Relaxed structures: Hg0.6875Cd0.3125Te/Zn0.25Cd0.625Mg0.125Te on CdTe(001)

Each layer is strained to the substrate's lattice, and an alloy is one quasirandom cell.

Bulk Zn0.25Cd0.625Mg0.125Te, strained in its (001) plane (10 Cd, 2 Mg, 16 Te and 4 Zn atoms), relaxed in r2SCAN+rVV10:
32
Lattice="9.232 0 0 0 9.232 0 0 0 12.4811" pbc="T T T"
Mg 0.055 4.621 0.803
Cd 4.553 4.647 0.823
Zn 0.057 9.203 0.822
Cd 4.57 9.211 0.829
Te 6.952 4.645 2.311
Te 7.034 9.187 2.255
Te 2.21 0.003 2.42
Te 2.277 4.613 2.491
Zn 2.284 2.289 3.867
Cd 6.938 2.283 3.869
Zn 2.28 6.945 3.85
Mg 6.927 6.926 3.874
Te 0.08 6.924 5.333
Te 4.514 6.933 5.301
Te 0.114 2.312 5.395
Te 4.497 2.304 5.356
Cd 0.059 4.645 6.995
Cd 4.545 4.643 6.984
Cd 0.062 9.209 6.983
Cd 4.555 9.211 6.973
Te 6.926 4.622 8.547
Te 6.925 9.23 8.519
Te 2.295 4.734 8.711
Te 2.308 9.127 8.677
Cd 2.283 2.298 10.174
Cd 6.968 2.294 10.164
Cd 6.965 6.943 10.182
Zn 2.282 6.952 10.2
Te 4.514 6.931 11.642
Te 4.623 2.311 11.734
Te 0.117 7.005 11.763
Te 0.014 2.211 11.85

A superlattice of the two layers (19 Cd, 18 Hg, 4 Mg, 48 Te and 7 Zn atoms), relaxed in r2SCAN:
96
Lattice="9.232 0 0 0 9.232 0 0 0 38.3469" pbc="T T T"
Hg 4.587 4.615 0.739
Cd 4.58 -0.001 0.775
Hg 0.028 4.617 0.79
Hg 0.024 9.231 0.8
Te 6.91 0.002 2.386
Te 2.321 4.617 2.445
Te 6.91 4.615 2.372
Te 2.314 0.001 2.461
Hg 6.919 2.312 4.043
Hg 6.918 6.922 4.04
Hg 2.312 2.313 4.085
Hg 2.312 6.921 4.086
Te 4.628 2.31 5.714
Te 9.219 2.311 5.702
Te 4.629 6.92 5.714
Te 9.218 6.924 5.7
Hg 9.227 0.001 7.348
Hg 9.228 4.617 7.348
Hg 4.624 0 7.355
Cd 4.624 4.614 7.351
Te 6.926 0.001 9.008
Te 2.315 4.62 8.985
Te 6.919 4.617 8.997
Te 2.31 9.229 8.994
Hg 2.318 2.311 10.638
Cd 6.921 2.315 10.633
Cd 2.317 6.918 10.638
Cd 6.92 6.919 10.638
Te 4.628 2.315 12.292
Te 9.23 2.315 12.262
Te 0.001 6.919 12.258
Te 4.62 6.918 12.287
Hg 9.229 0.001 13.897
Hg 9.231 4.617 13.915
Cd 4.626 9.23 13.921
Hg 4.627 4.617 13.966
Te 2.303 0.003 15.527
Te 6.936 0.002 15.557
Te 2.288 4.613 15.574
Te 6.954 4.614 15.602
Hg 2.269 2.287 17.199
Hg 6.975 2.288 17.236
Hg 2.268 6.944 17.185
Hg 6.975 6.944 17.228
Te 4.604 2.309 18.797
Te 4.601 6.925 18.791
Te 0.026 2.203 18.931
Te 0.028 7.012 18.927
Cd 4.573 0.001 20.413
Mg 0.04 4.606 20.386
Cd 4.562 4.618 20.417
Zn 0.039 9.219 20.428
Te 6.956 4.631 21.919
Te 7.024 9.212 21.867
Te 2.207 0.003 22.008
Te 2.269 4.607 22.072
Zn 2.28 2.289 23.473
Cd 6.936 2.29 23.501
Zn 2.279 6.938 23.451
Mg 6.929 6.932 23.459
Te 0.073 6.924 24.933
Te 4.521 6.932 24.898
Te 0.118 2.31 25.014
Te 4.488 2.303 24.973
Cd 0.055 4.648 26.61
Cd 4.543 4.647 26.596
Cd 0.058 9.202 26.601
Cd 4.553 9.205 26.587
Te 6.922 9.229 28.144
Te 6.922 4.619 28.167
Te 2.293 4.733 28.327
Te 2.307 9.128 28.298
Cd 2.283 2.299 29.805
Cd 6.965 2.294 29.797
Cd 6.96 6.939 29.808
Zn 2.283 6.95 29.819
Te 4.509 6.926 31.273
Te 4.619 2.312 31.377
Te 0.118 7.003 31.385
Te 0.014 2.224 31.487
Mg 0.053 4.637 32.922
Zn 0.063 9.202 32.928
Cd 4.566 9.203 32.948
Cd 4.545 4.651 32.952
Te 6.955 4.668 34.43
Te 7.039 9.169 34.363
Te 2.205 9.225 34.547
Te 2.265 4.62 34.626
Cd 6.939 2.282 35.95
Zn 2.28 2.286 35.992
Zn 2.278 6.944 36.01
Mg 6.933 6.935 36.016
Te 4.514 2.282 37.445
Te 4.522 6.951 37.446
Te 0.092 2.303 37.5
Te 0.077 6.928 37.498
